Relaxed surfaces of Mn3Pd7 (Cmmm)

Miller indices refer to the conventional cell with roughly a = 19.7 Å, b = 4.0 Å, c = 3.8 Å. A slab's termination, or an adsorbate's site, needn't be the most stable one. Unless it was free, the lattice is the bulk crystal's, which may come from another functional.

A (511) slab (15 Mn and 35 Pd atoms, net moment 24.8 μB), relaxed in r2SCAN:
50
Lattice="5.4825 0 0 -1.5314 12.021 0 0 0 23.3604" pbc="T T F"
Pd 5.189 1.346 7.194
Pd 1.134 3.831 7.169
Pd 3.871 3.839 7.172
Pd 2.503 6.234 7.178
Mn -0.244 6.254 7.247
Pd 3.848 8.65 7.179
Pd 1.1 8.665 7.184
Mn 2.43 10.981 7.204
Pd -0.323 11.06 7.211
Mn 2.478 1.492 7.254
Pd 1.189 2.278 9.425
Pd 3.934 2.287 9.43
Pd -0.194 4.686 9.428
Mn 2.542 4.681 9.38
Pd 1.151 7.089 9.432
Pd 3.889 7.099 9.446
Mn -0.253 9.434 9.368
Pd 1.086 11.863 9.406
Pd 2.498 9.513 9.457
Mn 3.834 11.96 9.472
Pd 1.278 0.725 11.686
Pd 4.017 0.711 11.674
Mn -0.127 3.117 11.674
Pd 2.613 3.124 11.673
Pd 1.214 5.538 11.677
Pd 3.953 5.519 11.667
Mn 2.545 7.886 11.662
Pd -0.197 7.962 11.699
Pd 3.886 10.309 11.657
Mn 1.142 10.391 11.697
Pd -0.063 1.565 13.93
Pd 1.296 3.96 13.91
Pd 4.035 3.972 13.916
Mn -0.139 6.317 13.886
Pd 2.608 6.401 13.944
Pd 1.191 8.753 13.903
Pd -0.195 11.164 13.919
Pd 2.537 11.177 13.931
Mn 2.681 1.562 13.958
Mn 3.94 8.841 13.991
Mn 5.473 0.007 16.109
Mn 2.749 4.751 16.098
Pd 4.013 7.204 16.139
Pd 2.724 0.022 16.179
Pd 1.361 2.413 16.175
Pd 4.089 2.414 16.176
Pd 0.035 4.893 16.151
Mn 1.265 7.286 16.155
Pd -0.154 9.618 16.189
Pd 2.598 9.604 16.18

A (100) slab (6 Mn and 14 Pd atoms, net moment 9.4 μB), relaxed in r2SCAN:
20
Lattice="3.831 0 0 0 3.9219 0 0 0 32.1365" pbc="T T F"
Pd 1.915 0 7.153
Mn 0 1.961 7.269
Pd 0 0 9.15
Pd 1.915 1.961 9.147
Pd 1.915 0 11.144
Mn 0 1.961 11.119
Pd 0 0 13.111
Pd 1.915 1.961 13.123
Mn 0 1.961 15.027
Pd 1.915 0 15.122
Pd 1.915 1.961 17.021
Mn 0 0 17.136
Pd 1.915 0 19.024
Pd 0 1.961 19.037
Mn 0 0 21.009
Pd 1.915 1.961 21.002
Pd 1.915 0 22.99
Pd 0 1.961 22.983
Mn 0 0 24.878
Pd 1.915 1.961 24.977

A (311) slab (15 Mn and 35 Pd atoms, net moment 24.9 μB), relaxed in r2SCAN with the first 18 atoms held:
50
Lattice="5.4825 0 0 1.2742 10.6988 0 0 0 26.4379" pbc="T T F"
Pd 1.338 5.96 11.172
Mn 4.08 6.063 11.215
Mn 5.482 3.594 11.671
Pd 2.741 3.681 11.707
Pd 1.403 1.298 12.2
Pd 4.144 1.311 12.205
Pd 1.338 9.65 12.708
Mn 4.08 9.636 12.702
Pd 2.741 7.282 13.206
Pd 5.482 7.294 13.211
Pd 4.144 4.907 13.702
Mn 1.403 5.01 13.745
Mn 2.806 2.541 14.202
Pd 5.547 2.628 14.238
Pd 4.208 0.245 14.73
Pd 1.467 0.258 14.735
Mn 1.403 8.583 15.232
Pd 4.144 8.597 15.238
Pd 1.352 3.324 7.221
Pd 4.066 3.342 7.221
Pd 5.457 0.995 7.681
Mn 2.715 1.072 7.722
Pd 2.61 9.386 8.158
Pd 5.351 9.381 8.155
Pd 3.919 6.977 8.685
Mn 1.215 7.109 8.708
Mn 2.688 4.627 9.103
Pd 5.433 4.756 9.154
Pd 1.347 2.36 9.708
Pd 4.101 2.355 9.701
Mn 1.274 10.669 10.15
Pd 4.022 10.694 10.189
Pd 2.661 8.35 10.685
Pd 5.398 8.335 10.679
Pd 5.54 6.236 15.738
Pd 2.796 6.252 15.742
Pd 1.45 3.871 16.219
Mn 4.193 3.979 16.287
Mn 5.588 1.488 16.7
Pd 2.85 1.568 16.743
Pd 2.851 9.83 17.329
Pd 5.584 9.855 17.318
Mn 4.199 7.538 17.73
Pd 1.448 7.541 17.765
Pd 2.856 5.194 18.268
Pd 5.581 5.2 18.275
Pd 4.242 2.856 18.736
Mn 1.513 2.957 18.729
Mn 3.03 0.497 19.118
Pd 0.332 0.661 19.15

A (001) slab (9 Mn and 21 Pd atoms, net moment 14.7 μB), relaxed in r2SCAN with the first 10 atoms held:
30
Lattice="3.9219 0 0 1.961 9.8776 0 0 0 23.8574" pbc="T T F"
Pd 1.961 1.977 10.971
Mn 3.922 3.893 10.971
Mn 1.961 5.997 10.971
Pd 3.922 7.901 10.971
Mn 1.961 9.867 10.971
Pd 1.961 0.004 12.886
Pd 3.922 1.99 12.886
Pd 1.961 3.987 12.886
Pd 3.922 5.885 12.886
Pd 1.961 7.888 12.886
Pd 1.961 1.967 7.104
Pd 3.922 7.915 7.08
Mn 3.922 0.005 7.183
Mn 3.922 3.809 7.244
Mn 1.961 6.065 7.251
Pd 1.961 0.004 9.022
Pd 1.961 3.978 9.029
Pd 3.922 5.897 9.019
Pd 1.961 7.917 9.043
Pd 3.922 1.964 9.052
Pd 1.961 1.959 14.796
Mn 3.922 3.879 14.819
Mn 1.961 6.004 14.816
Pd 3.922 7.919 14.799
Mn 1.961 9.876 14.849
Pd 1.961 3.985 16.611
Pd 3.922 5.894 16.613
Pd 1.961 0.002 16.703
Pd 3.922 1.979 16.689
Pd 1.961 7.901 16.696
